Relaxed structures from a DFT study of Mo(NtBu)2(NMe2)2 adsorbed on W(110), with half a layer of O in threefold hollows (2×1)

They can include metastable forms and reference structures, such as a clean host or a free molecule. Learned potentials proposed many of the starting structures, and made any amorphous part.

A slab (C12H30MoN4O12W96), relaxed in r2SCAN+rVV10 with the first 48 atoms held:
155
Lattice="13.7798 0 0 -3.9889 12.308 0 0 0 32" pbc="T T F"
W 4.714 0.513 5
W 11.604 0.513 5
W 0.363 1.538 5
W 7.253 1.538 5
W 2.901 2.564 5
W 9.791 2.564 5
W 5.439 3.59 5
W 12.329 3.59 5
W 1.088 4.615 5
W 7.978 4.615 5
W 3.626 5.641 5
W 10.516 5.641 5
W -0.725 6.667 5
W 6.165 6.667 5
W 1.813 7.692 5
W 8.703 7.692 5
W -2.538 8.718 5
W 4.351 8.718 5
W 0 9.744 5
W 6.89 9.744 5
W 2.538 10.77 5
W 9.428 10.77 5
W -1.813 11.795 5
W 5.077 11.795 5
W 0 0 7.235
W 6.89 0 7.235
W 2.538 1.026 7.235
W 9.428 1.026 7.235
W 5.077 2.051 7.235
W 11.967 2.051 7.235
W 0.725 3.077 7.235
W 7.615 3.077 7.235
W 3.264 4.103 7.235
W 10.154 4.103 7.235
W -1.088 5.128 7.235
W 5.802 5.128 7.235
W 1.45 6.154 7.235
W 8.34 6.154 7.235
W 3.989 7.18 7.235
W 10.879 7.18 7.235
W -0.363 8.205 7.235
W 6.527 8.205 7.235
W 2.176 9.231 7.235
W 9.066 9.231 7.235
W -2.176 10.257 7.235
W 4.714 10.257 7.235
W 0.363 11.282 7.235
W 7.253 11.282 7.235
W 2.884 2.575 9.447
W 7.959 4.617 9.45
W -0.748 6.662 9.446
W 4.692 0.513 9.468
W 11.59 0.51 9.455
W 0.354 1.542 9.496
W 7.242 1.547 9.489
W 9.78 2.561 9.458
W 5.423 3.599 9.489
W 12.32 3.59 9.498
W 1.071 4.622 9.456
W 10.504 5.641 9.49
W 3.608 5.654 9.496
W 6.143 6.672 9.455
W 1.795 7.705 9.497
W 8.694 7.697 9.49
W -2.548 8.729 9.477
W 4.33 8.725 9.456
W 6.879 9.749 9.495
W -0.033 9.759 9.519
W 2.509 10.772 9.462
W 9.436 10.77 9.474
W -1.808 11.795 9.533
W 5.062 11.799 9.498
W 13.666 0.039 11.637
W 6.807 0.059 11.628
W 4.957 2.132 11.639
W 8.211 6.176 11.643
W -0.499 8.216 11.637
W 2.574 1.02 11.697
W 9.478 1.008 11.71
W 11.864 2.083 11.665
W 0.758 3.065 11.704
W 7.652 3.064 11.701
W 10.037 4.139 11.656
W 3.152 4.157 11.656
W -1.06 5.104 11.705
W 5.823 5.121 11.702
W 1.324 6.199 11.658
W 10.894 7.135 11.696
W 4.006 7.169 11.71
W 6.391 8.24 11.657
W 2.181 9.213 11.705
W 9.077 9.185 11.687
W 4.601 10.293 11.659
W 7.285 11.258 11.7
W 0.463 11.35 11.831
W -2.309 10.203 11.887
O 0.939 1.365 12.845
O 9.222 7.46 12.831
O 7.822 1.346 12.855
O -0.901 3.39 12.857
O 6.012 3.416 12.851
O 4.168 5.45 12.86
O 11.065 5.429 12.862
O 2.357 7.502 12.867
O 0.497 9.495 12.882
O 7.449 9.533 12.852
O 5.629 11.585 12.858
O -1.218 11.698 12.974
H 5.907 1.355 14.232
N -2.586 9.972 14.192
N 1.128 11.691 14.169
H 4.122 1.259 14.281
H 9.218 10.754 14.304
H 2.502 10.091 14.412
H 3.25 11.707 14.399
H -3.273 11.988 14.38
H -2.374 7.879 14.462
C 5.051 0.787 14.61
H 0.503 6.756 14.562
H 9.757 8.484 14.691
C -3.559 10.983 14.682
C 2.375 11.128 14.72
Mo -0.591 10.57 14.842
C 10.812 8.706 14.852
H -0.992 6.57 15.498
H 2.445 8.036 15.51
C 0.088 6.705 15.57
N -0.001 9.131 15.616
H 5.077 0.842 15.703
H 10.185 10.957 15.774
H 2.343 11.158 15.816
H -2.794 8.789 15.93
H 0.509 5.83 16.071
N -1.043 11.663 16.122
C 0.446 7.976 16.351
C 1.972 8.064 16.492
H 1.466 1.406 16.949
H 3.164 1.897 16.948
H 2.262 8.982 17.006
H 2.332 7.212 17.072
C 2.419 1.292 17.467
C -1.149 12.126 17.485
H -1.299 7.904 17.641
H 4.952 0.295 17.718
C -0.212 7.937 17.734
H -3.19 11.437 17.788
H 0.547 10.93 18.118
H -1.95 10.229 18.174
C -2.201 11.289 18.223
C 0.209 11.965 18.18
H 0.111 7.043 18.273
H 0.063 8.812 18.324
H 2.313 1.668 18.487
H 0.124 12.246 19.232
H -2.244 11.592 19.271

A slab (C12H30MoN4O12W96), relaxed in r2SCAN+rVV10 with the first 48 atoms held:
155
Lattice="13.7798 0 0 -3.9889 12.308 0 0 0 32" pbc="T T F"
W 4.714 0.513 5
W 11.604 0.513 5
W 0.363 1.538 5
W 7.253 1.538 5
W 2.901 2.564 5
W 9.791 2.564 5
W 5.439 3.59 5
W 12.329 3.59 5
W 1.088 4.615 5
W 7.978 4.615 5
W 3.626 5.641 5
W 10.516 5.641 5
W -0.725 6.667 5
W 6.165 6.667 5
W 1.813 7.692 5
W 8.703 7.692 5
W -2.538 8.718 5
W 4.351 8.718 5
W 0 9.744 5
W 6.89 9.744 5
W 2.538 10.77 5
W 9.428 10.77 5
W -1.813 11.795 5
W 5.077 11.795 5
W 0 0 7.235
W 6.89 0 7.235
W 2.538 1.026 7.235
W 9.428 1.026 7.235
W 5.077 2.051 7.235
W 11.967 2.051 7.235
W 0.725 3.077 7.235
W 7.615 3.077 7.235
W 3.264 4.103 7.235
W 10.154 4.103 7.235
W -1.088 5.128 7.235
W 5.802 5.128 7.235
W 1.45 6.154 7.235
W 8.34 6.154 7.235
W 3.989 7.18 7.235
W 10.879 7.18 7.235
W -0.363 8.205 7.235
W 6.527 8.205 7.235
W 2.176 9.231 7.235
W 9.066 9.231 7.235
W -2.176 10.257 7.235
W 4.714 10.257 7.235
W 0.363 11.282 7.235
W 7.253 11.282 7.235
W 4.697 0.524 9.447
W 9.772 2.565 9.45
W 1.065 4.611 9.446
W 11.593 0.51 9.458
W 0.353 1.539 9.498
W 7.236 1.547 9.489
W 2.884 2.57 9.456
W 5.421 3.603 9.496
W 12.317 3.589 9.49
W 7.956 4.62 9.455
W 10.507 5.646 9.49
W 3.608 5.653 9.497
W -0.735 6.678 9.477
W 6.143 6.673 9.456
W 1.78 7.708 9.519
W 8.692 7.698 9.495
W -2.531 8.718 9.474
W 4.322 8.721 9.462
W 0.005 9.744 9.533
W 6.875 9.748 9.498
W 2.516 10.77 9.469
W 9.414 10.767 9.455
W -1.822 11.799 9.496
W 5.066 11.804 9.489
W 6.77 0.08 11.64
W 10.024 4.125 11.643
W 1.314 6.165 11.637
W -2.29 10.296 11.637
W 4.631 10.316 11.629
W 13.677 0.032 11.665
W 2.572 1.013 11.704
W 9.465 1.012 11.702
W 4.965 2.105 11.656
W 11.85 2.088 11.656
W 0.753 3.052 11.705
W 7.636 3.069 11.702
W 3.137 4.148 11.658
W -1.073 5.083 11.696
W 5.819 5.117 11.71
W 8.204 6.188 11.657
W 10.889 7.133 11.687
W 3.994 7.161 11.705
W 6.414 8.242 11.659
W 9.097 9.207 11.7
W 0.399 11.276 11.697
W 7.302 11.264 11.71
W 2.276 9.298 11.831
W -0.497 8.152 11.887
O 11.035 5.408 12.831
O -1.236 11.623 12.845
O 0.912 1.339 12.857
O 7.825 1.364 12.851
O -0.902 3.378 12.861
O 5.981 3.398 12.86
O 4.17 5.45 12.867
O 2.311 7.442 12.881
O 9.262 7.482 12.853
O 7.442 9.533 12.858
O 5.645 11.602 12.855
O 0.595 9.645 12.974
N -0.781 7.925 14.193
N 2.938 9.634 14.171
H 3.728 11.607 14.236
H -2.751 8.72 14.301
H 1.944 11.511 14.285
H 4.311 8.034 14.411
H 5.06 9.65 14.401
H -1.454 9.946 14.379
H 2.286 4.702 14.533
H -0.583 5.831 14.466
C 2.873 11.039 14.614
H 11.552 6.448 14.694
C -1.747 8.944 14.681
C 4.185 9.071 14.721
Mo 1.218 8.514 14.842
C -1.171 6.663 14.855
H 0.799 4.509 15.479
C 1.879 4.642 15.544
H 4.242 5.964 15.483
N 1.801 7.069 15.611
H 2.898 11.092 15.706
H -1.785 8.918 15.773
H 4.153 9.1 15.817
H -0.997 6.747 15.933
H 2.303 3.761 16.032
N 0.77 9.603 16.127
C 2.247 5.904 16.334
C 3.773 5.986 16.468
H 4.133 5.128 17.04
H 4.069 6.899 16.988
H -0.708 11.64 16.99
H 0.989 12.133 16.984
C 0.671 10.046 17.497
C 0.249 11.52 17.5
H 0.507 5.828 17.631
C 1.595 5.855 17.719
H 2.784 10.523 17.723
H -1.366 9.348 17.801
H 2.372 8.845 18.103
H 1.916 4.955 18.247
H -0.121 8.14 18.168
C -0.376 9.198 18.23
C 2.034 9.878 18.182
H 1.876 6.723 18.317
H 0.148 11.884 18.526
H 1.956 10.144 19.238
H -0.415 9.489 19.282

A slab (C12H30MoN4O12W96), relaxed in r2SCAN+rVV10 with the first 48 atoms held:
155
Lattice="13.7798 0 0 -3.9889 12.308 0 0 0 32" pbc="T T F"
W 4.714 0.513 5
W 11.604 0.513 5
W 0.363 1.538 5
W 7.253 1.538 5
W 2.901 2.564 5
W 9.791 2.564 5
W 5.439 3.59 5
W 12.329 3.59 5
W 1.088 4.615 5
W 7.978 4.615 5
W 3.626 5.641 5
W 10.516 5.641 5
W -0.725 6.667 5
W 6.165 6.667 5
W 1.813 7.692 5
W 8.703 7.692 5
W -2.538 8.718 5
W 4.351 8.718 5
W 0 9.744 5
W 6.89 9.744 5
W 2.538 10.77 5
W 9.428 10.77 5
W -1.813 11.795 5
W 5.077 11.795 5
W 0 0 7.235
W 6.89 0 7.235
W 2.538 1.026 7.235
W 9.428 1.026 7.235
W 5.077 2.051 7.235
W 11.967 2.051 7.235
W 0.725 3.077 7.235
W 7.615 3.077 7.235
W 3.264 4.103 7.235
W 10.154 4.103 7.235
W -1.088 5.128 7.235
W 5.802 5.128 7.235
W 1.45 6.154 7.235
W 8.34 6.154 7.235
W 3.989 7.18 7.235
W 10.879 7.18 7.235
W -0.363 8.205 7.235
W 6.527 8.205 7.235
W 2.176 9.231 7.235
W 9.066 9.231 7.235
W -2.176 10.257 7.235
W 4.714 10.257 7.235
W 0.363 11.282 7.235
W 7.253 11.282 7.235
W 4.694 0.518 9.445
W 2.881 2.58 9.441
W 9.774 2.557 9.447
W 1.069 4.63 9.449
W 7.957 4.609 9.441
W -0.744 6.674 9.447
W 6.142 6.661 9.445
W 4.337 8.719 9.442
W 2.528 10.77 9.449
W 11.61 0.505 9.497
W 0.354 1.548 9.52
W 7.24 1.536 9.488
W 5.425 3.591 9.486
W 12.321 3.599 9.487
W 3.612 5.649 9.489
W 10.502 5.65 9.484
W 1.797 7.7 9.493
W 8.69 7.699 9.484
W -2.558 8.742 9.496
W 6.88 9.744 9.495
W -0.028 9.758 9.498
W 9.425 10.78 9.528
W -1.844 11.804 9.539
W 5.083 11.792 9.5
W 6.755 0.042 11.641
W 4.968 2.106 11.637
W 11.842 2.128 11.63
W 10.031 4.149 11.631
W 3.15 4.155 11.646
W 8.202 6.181 11.628
W -0.467 8.233 11.626
W 6.401 8.256 11.621
W 2.569 1.025 11.677
W 9.439 1.008 11.691
W 0.764 3.055 11.693
W 7.644 3.057 11.701
W -1.051 5.111 11.694
W 5.824 5.105 11.696
W 1.343 6.203 11.662
W 10.893 7.139 11.688
W 4.014 7.162 11.697
W 2.223 9.217 11.687
W 9.06 9.16 11.73
W 4.609 10.29 11.655
W 0.384 11.271 11.683
W 7.313 11.291 11.848
W 13.674 0.009 11.879
W -2.336 10.232 12.007
O 7.785 1.336 12.843
O -0.856 3.427 12.849
O 5.99 3.39 12.849
O 11.067 5.414 12.844
O 0.592 9.531 12.813
O 1.021 1.437 12.929
O 4.179 5.452 12.855
O 9.216 7.395 12.857
O 2.358 7.498 12.854
O 7.416 9.474 12.886
O 5.544 11.553 12.878
O -1.128 11.768 12.91
H 11.051 2.335 13.681
N 8.533 12.012 13.673
H 9.865 0.968 13.962
H 10.778 7.715 14.145
H -1.215 7.638 14.216
N -2.005 9.608 14.168
C 10.739 1.501 14.33
H 7.048 7.579 14.397
C -2.113 8.184 14.544
Mo 9.883 10.629 14.554
H 2.083 0.585 14.766
C 11.878 0.587 14.775
H -0.05 1.751 14.786
H -0.528 11.047 14.756
H -0.039 9.366 14.893
C -0.87 10.058 15.018
H 9.238 6.619 15.077
H 10.376 2.039 15.212
H 6.374 9.011 15.186
H 6.546 11.291 15.342
C 12.889 1.547 15.441
C 6.911 8.079 15.354
N 9.043 9.361 15.385
H 12.412 2.505 15.649
H -2.159 8.094 15.636
C 1.912 0.371 15.818
C 7.246 11.978 15.82
H 6.308 7.429 15.992
C 8.259 8.313 16.04
N -3.082 11.637 15.999
C 9.03 6.986 16.08
H -1.181 10.029 16.066
H 2.852 0.072 16.289
H 1.57 1.287 16.308
H 13.244 1.153 16.389
H 7.993 11.401 16.359
H 10.692 0.273 16.552
H 8.404 6.251 16.591
H 9.963 7.084 16.635
C -3.236 11.358 17.416
C 8.002 8.76 17.49
H 7.461 9.705 17.53
H 9.783 10.609 17.588
H -2.283 11.017 17.842
H -3.512 12.28 17.945
H 7.393 8 17.981
H 8.936 8.848 18.045

The free adsorbate (C12H30MoN4), relaxed in r2SCAN+rVV10:
47
C12H30MoN4
Mo -0.121 0.222 -0.741
C -1.184 3.24 1.843
C -0.681 1.794 1.933
C -1.699 0.933 2.688
C 0.676 1.758 2.645
N -0.527 1.284 0.597
H -2.141 3.276 1.321
H -0.469 3.857 1.295
H -1.315 3.664 2.841
H -1.349 -0.097 2.749
H -1.849 1.315 3.701
H -2.658 0.94 2.167
H 1.406 2.354 2.095
H 1.044 0.733 2.701
H 0.589 2.157 3.659
C 0.366 -2.508 1.818
C 1.011 -2.483 0.431
C 2.535 -2.367 0.562
C 0.645 -3.758 -0.339
N 0.531 -1.352 -0.316
H 0.626 -1.604 2.37
H -0.721 -2.554 1.728
H 0.708 -3.376 2.387
H 3 -2.34 -0.424
H 2.797 -1.45 1.092
H 2.937 -3.22 1.114
H -0.438 -3.837 -0.445
H 1.009 -4.642 0.188
H 1.089 -3.739 -1.336
C -2.011 -1.273 -2.562
N -1.778 -0.094 -1.756
C -2.905 0.814 -1.784
H -2.159 -1.01 -3.619
H -1.166 -1.957 -2.496
H -2.914 -1.805 -2.227
H -3.095 1.182 -2.802
H -2.722 1.671 -1.139
H -3.822 0.31 -1.443
C 1.391 2.583 -1.881
N 1.256 1.143 -1.806
C 2.249 0.464 -2.611
H 0.66 3.07 -1.238
H 1.242 2.943 -2.908
H 2.397 2.898 -1.566
H 2.15 -0.615 -2.511
H 3.265 0.751 -2.303
H 2.144 0.723 -3.674

A slab (C12H30MoN4O12W96), relaxed in rev-vdW-DF2 with the first 48 atoms held:
155
Lattice="13.8253 0 0 -4.0021 12.3486 0 0 0 32.1056" pbc="T T F"
W 4.73 0.515 5.017
W 11.642 0.515 5.017
W 0.364 1.543 5.017
W 7.277 1.543 5.017
W 2.911 2.573 5.017
W 9.823 2.573 5.017
W 5.457 3.602 5.017
W 12.37 3.602 5.017
W 1.092 4.63 5.017
W 8.004 4.63 5.017
W 3.638 5.66 5.017
W 10.551 5.66 5.017
W -0.727 6.689 5.017
W 6.185 6.689 5.017
W 1.819 7.717 5.017
W 8.732 7.717 5.017
W -2.546 8.747 5.017
W 4.365 8.747 5.017
W 0 9.776 5.017
W 6.913 9.776 5.017
W 2.546 10.806 5.017
W 9.459 10.806 5.017
W -1.819 11.834 5.017
W 5.094 11.834 5.017
W 0 0 7.259
W 6.913 0 7.259
W 2.546 1.029 7.259
W 9.459 1.029 7.259
W 5.094 2.058 7.259
W 12.007 2.058 7.259
W 0.727 3.087 7.259
W 7.64 3.087 7.259
W 3.275 4.117 7.259
W 10.188 4.117 7.259
W -1.092 5.145 7.259
W 5.821 5.145 7.259
W 1.455 6.174 7.259
W 8.367 6.174 7.259
W 4.002 7.204 7.259
W 10.915 7.204 7.259
W -0.364 8.232 7.259
W 6.548 8.232 7.259
W 2.183 9.262 7.259
W 9.096 9.262 7.259
W -2.183 10.291 7.259
W 4.73 10.291 7.259
W 0.364 11.319 7.259
W 7.277 11.319 7.259
W 4.71 0.526 9.476
W 11.63 0.512 9.487
W 0.354 1.543 9.528
W 7.258 1.552 9.518
W 2.892 2.579 9.485
W 9.802 2.574 9.478
W 5.438 3.614 9.526
W 12.356 3.601 9.519
W 1.067 4.627 9.475
W 7.981 4.637 9.484
W 3.618 5.672 9.527
W 10.541 5.663 9.518
W -0.738 6.701 9.507
W 6.161 6.696 9.485
W 8.719 7.723 9.525
W -2.539 8.747 9.504
W 4.334 8.75 9.491
W 6.896 9.78 9.528
W 2.521 10.806 9.499
W 9.444 10.803 9.484
W -1.828 11.838 9.525
W 5.081 11.843 9.517
W 1.785 7.736 9.551
W 0.004 9.773 9.566
W 13.715 0.036 11.703
W 6.787 0.085 11.676
W 2.573 1.017 11.737
W 9.489 1.018 11.734
W 4.973 2.117 11.694
W 11.882 2.098 11.693
W 0.749 3.064 11.738
W 7.653 3.08 11.734
W 10.049 4.14 11.679
W 3.14 4.165 11.696
W -1.086 5.1 11.729
W 5.83 5.135 11.743
W 1.31 6.188 11.677
W 8.224 6.213 11.694
W 4 7.187 11.738
W 10.918 7.156 11.719
W 6.428 8.272 11.695
W 9.123 9.239 11.732
W -2.301 10.331 11.674
W 4.641 10.356 11.66
W 0.394 11.314 11.734
W 7.321 11.304 11.742
W -0.505 8.175 11.935
W 2.275 9.331 11.871
O 0.916 1.347 12.903
O 7.85 1.373 12.896
O -0.906 3.392 12.907
O 6.001 3.415 12.906
O 11.067 5.428 12.875
O 4.182 5.473 12.912
O 2.317 7.471 12.924
O 9.291 7.511 12.897
O 7.467 9.569 12.901
O 5.664 11.646 12.897
O -1.243 11.664 12.892
O 0.591 9.68 13.022
N -0.784 7.946 14.25
N 2.944 9.668 14.238
H -2.769 8.733 14.348
H 3.729 11.653 14.288
H 5.077 9.699 14.447
H -1.469 9.973 14.444
H 1.934 11.547 14.351
H -0.561 5.843 14.51
H 4.335 8.066 14.452
H 2.2 4.651 14.643
H 11.6 6.443 14.739
C -1.761 8.959 14.739
C 2.874 11.077 14.677
C 4.203 9.107 14.774
C -1.163 6.671 14.905
Mo 1.223 8.537 14.901
H 4.241 5.92 15.473
H 0.745 4.53 15.67
C 1.838 4.642 15.681
N 1.822 7.077 15.655
H -1.808 8.925 15.839
H 2.912 11.135 15.778
H 4.182 9.128 15.878
H -0.993 6.75 15.992
H 2.267 3.764 16.189
N 0.763 9.618 16.201
C 2.269 5.929 16.409
C 3.807 5.976 16.481
H -0.813 11.651 16.914
H 0.878 12.206 16.931
H 4.148 6.898 16.973
H 4.171 5.115 17.063
C 0.613 10.127 17.547
C 0.139 11.589 17.461
H 0.571 5.947 17.781
C 1.67 5.952 17.825
H -1.419 9.369 17.842
H 2.717 10.681 17.796
H -0.134 8.222 18.314
H 2.337 9.01 18.285
C -0.427 9.28 18.305
C 1.965 10.043 18.279
H 1.995 5.062 18.385
H 1.997 6.845 18.376
H -0.006 12.005 18.469
H -0.504 9.633 19.344
H 1.848 10.383 19.319

A slab (C12H30MoN4O12W96), relaxed in vdW-DF2 with the first 48 atoms held:
155
Lattice="14.1464 0 0 -4.095 12.6354 0 0 0 32.8512" pbc="T T F"
W 4.839 0.527 5.133
W 11.913 0.527 5.133
W 0.373 1.579 5.133
W 7.446 1.579 5.133
W 2.978 2.632 5.133
W 10.051 2.632 5.133
W 5.584 3.686 5.133
W 12.657 3.686 5.133
W 1.117 4.738 5.133
W 8.19 4.738 5.133
W 3.722 5.791 5.133
W 10.796 5.791 5.133
W -0.744 6.844 5.133
W 6.329 6.844 5.133
W 1.861 7.897 5.133
W 8.934 7.897 5.133
W -2.606 8.95 5.133
W 4.467 8.95 5.133
W 0 10.003 5.133
W 7.073 10.003 5.133
W 2.605 11.056 5.133
W 9.679 11.056 5.133
W -1.861 12.109 5.133
W 5.212 12.109 5.133
W 0 0 7.427
W 7.073 0 7.427
W 2.606 1.053 7.427
W 9.679 1.053 7.427
W 5.212 2.106 7.427
W 12.285 2.106 7.427
W 0.744 3.159 7.427
W 7.818 3.159 7.427
W 3.351 4.212 7.427
W 10.424 4.212 7.427
W -1.117 5.264 7.427
W 5.956 5.264 7.427
W 1.489 6.318 7.427
W 8.562 6.318 7.427
W 4.095 7.371 7.427
W 11.168 7.371 7.427
W -0.373 8.423 7.427
W 6.701 8.423 7.427
W 2.234 9.476 7.427
W 9.307 9.476 7.427
W -2.234 10.53 7.427
W 4.839 10.53 7.427
W 0.373 11.582 7.427
W 7.446 11.582 7.427
W 4.817 0.539 9.697
W 11.9 0.523 9.71
W 7.429 1.589 9.742
W 2.959 2.64 9.709
W 10.03 2.634 9.701
W 12.645 3.685 9.744
W 1.093 4.736 9.699
W 8.167 4.743 9.708
W 10.789 5.795 9.743
W -0.753 6.859 9.732
W 6.305 6.851 9.707
W 8.923 7.903 9.748
W -2.595 8.951 9.727
W 4.438 8.952 9.709
W 2.58 11.059 9.715
W 9.662 11.054 9.704
W -1.869 12.115 9.75
W 5.201 12.118 9.741
W 0.364 1.58 9.755
W 5.566 3.699 9.752
W 3.705 5.803 9.753
W 1.829 7.918 9.778
W 0.006 10.004 9.796
W 7.059 10.007 9.753
W 6.935 0.082 11.941
W -2.365 10.572 11.941
W 4.729 10.588 11.93
W 14.026 0.028 11.978
W 2.653 1.035 12.019
W 9.728 1.036 12.013
W 12.148 2.141 11.967
W 5.08 2.156 11.969
W 0.788 3.131 12.019
W 7.852 3.147 12.013
W 10.276 4.231 11.957
W 3.203 4.258 11.971
W -1.09 5.216 12.004
W 5.986 5.251 12.021
W 1.336 6.331 11.955
W 8.406 6.354 11.966
W 11.194 7.32 11.994
W 4.113 7.351 12.016
W 6.566 8.459 11.969
W 9.351 9.452 12.007
W 0.423 11.571 12.017
W 7.507 11.563 12.021
W 2.328 9.53 12.111
W -0.53 8.356 12.241
O 0.94 1.365 13.184
O 8.034 1.385 13.175
O -0.92 3.461 13.185
O 6.145 3.481 13.185
O 11.334 5.543 13.159
O 4.287 5.59 13.192
O 2.385 7.653 13.203
O 9.518 7.677 13.172
O 7.644 9.779 13.18
O -1.265 11.917 13.176
O 5.794 11.898 13.174
O 0.648 9.902 13.325
N -0.775 8.147 14.642
H -2.816 8.82 14.756
N 3.047 9.934 14.8
H -1.606 10.129 14.836
H 3.91 11.894 14.793
H -0.424 6.054 14.933
H 5.185 9.888 14.923
H 2.131 11.865 14.858
H 12.018 6.524 15.047
H 4.397 8.293 14.963
C -1.834 9.109 15.137
C 3.041 11.373 15.201
H 2.918 5.105 15.287
C -1.108 6.827 15.28
C 4.319 9.328 15.291
Mo 1.245 8.881 15.376
H 1.245 4.788 15.793
C 2.256 5.004 16.147
N 1.865 7.428 16.165
H -1.876 9.076 16.228
H 3.082 11.465 16.293
H -1.019 6.914 16.367
H 4.355 9.347 16.388
H 4.425 6.613 16.642
N 0.702 9.99 16.645
H 2.593 4.155 16.749
C 2.285 6.302 17
H -0.69 12.178 17.297
H 1.031 12.562 17.437
C 3.738 6.562 17.487
H 0.312 5.983 17.903
C 0.205 12.022 17.903
H 3.8 7.496 18.05
C 0.527 10.506 18.006
H 4.053 5.742 18.137
C 1.339 6.163 18.223
H -1.59 9.963 18.182
H 2.672 10.803 18.356
H -0.477 8.686 18.706
C -0.65 9.764 18.696
H 1.657 5.319 18.841
H 1.36 7.066 18.837
C 1.831 10.285 18.82
H 2.072 9.223 18.881
H 0.033 12.44 18.898
H -0.746 10.11 19.728
H 1.706 10.673 19.834
